Relaxed crystal structures

Ca3Zn3Te2O12 (Ia-3d), relaxed in r2SCAN+rVV10:
{"group": "Ia-3d", "cell": {"a": 12.53}, "sites": [["Ca", "24c", 0.125, 0, 0.25], ["Te", "16a", 0, 0, 0], ["Zn", "24d", 0.375, 0, 0.25], ["O", "96h", -0.0271, 0.0508, 0.1429]]}

NaCaAlTeO6 (P21), relaxed in r2SCAN+rVV10:
{"group": "P2_1", "cell": {"a": 5.284, "b": 5.306, "c": 7.527, "beta": 89.89}, "sites": [["Ca", "2a", 0.7448, 0.035, -0.0006], ["Na", "2a", 0.756, 0.9757, 0.5007], ["Al", "2a", 0.7507, 0.5032, 0.7422], ["Te", "2a", 0.2497, 0.0018, 0.7433], ["O", "2a", 0.815, 0.4914, 0.0012], ["O", "2a", 0.6786, 0.5181, 0.501], ["O", "2a", 0.4678, 0.2835, 0.7913], ["O", "2a", 0.0434, 0.708, 0.7222], ["O", "2a", 0.9577, 0.2104, 0.7223], ["O", "2a", 0.5339, 0.7831, 0.7911]]}

CaSiTeO6 (P312), relaxed in r2SCAN+rVV10:
{"group": "P312", "cell": {"a": 4.914, "c": 5.035}, "sites": [["Ca", "1a", 0, 0, 0], ["Si", "1d", "1/3", "2/3", 0.5], ["Te", "1f", "2/3", "1/3", 0.5], ["O", "6l", 0.019, 0.3846, 0.705]]}

CaSnTeO6 (P312), relaxed in r2SCAN+rVV10:
{"group": "P312", "cell": {"a": 5.274, "c": 4.958}, "sites": [["Ca", "1a", 0, 0, 0], ["Sn", "1d", "1/3", "2/3", 0.5], ["Te", "1f", "2/3", "1/3", 0.5], ["O", "6l", -0.0185, 0.3575, 0.7188]]}

CaHfTeO6 (P312), relaxed in r2SCAN+rVV10:
{"group": "P312", "cell": {"a": 5.334, "c": 4.9}, "sites": [["Ca", "1a", 0, 0, 0], ["Hf", "1d", "1/3", "2/3", 0.5], ["Te", "1f", "2/3", "1/3", 0.5], ["O", "6l", -0.0215, 0.3568, 0.7191]]}

CaTiTeO6 (P312), relaxed in r2SCAN+rVV10:
{"group": "P312", "cell": {"a": 5.151, "c": 4.96}, "sites": [["Ca", "1a", 0, 0, 0], ["Ti", "1d", "1/3", "2/3", 0.5], ["Te", "1f", "2/3", "1/3", 0.5], ["O", "6l", -0.0059, 0.3697, 0.7151]]}

CaPtTeO6 (P312), relaxed in r2SCAN+rVV10:
{"group": "P312", "cell": {"a": 5.195, "c": 4.966}, "sites": [["Ca", "1a", 0, 0, 0], ["Pt", "1d", "1/3", "2/3", 0.5], ["Te", "1f", "2/3", "1/3", 0.5], ["O", "6l", -0.0097, 0.3578, 0.7152]]}

CaSnTeO6 (P-31c), relaxed in r2SCAN+rVV10:
{"group": "P-31c", "cell": {"a": 5.277, "c": 9.893}, "sites": [["Ca", "2b", 0, 0, 0], ["Sn", "2c", "1/3", "2/3", 0.25], ["Te", "2d", "2/3", "1/3", 0.25], ["O", "12i", -0.019, 0.3573, 0.3597]]}

CaSnTeO6 (Pna21), relaxed in r2SCAN+rVV10:
{"group": "Pna2_1", "cell": {"a": 10.987, "b": 5.391, "c": 7.459}, "sites": [["Ca", "4a", 0.0426, 0.5422, 0.25], ["Sn", "4a", 0.1442, 0.0507, 0.998], ["Te", "4a", 0.1363, 0.0514, 0.503], ["O", "4a", 0.972, 0.2298, 0.0434], ["O", "4a", 0.9823, 0.2296, 0.4594], ["O", "4a", 0.214, 0.3919, 0.0595], ["O", "4a", 0.2066, 0.3603, 0.4317], ["O", "4a", 0.1453, 0.933, 0.2606], ["O", "4a", 0.122, 0.1734, 0.7418]]}
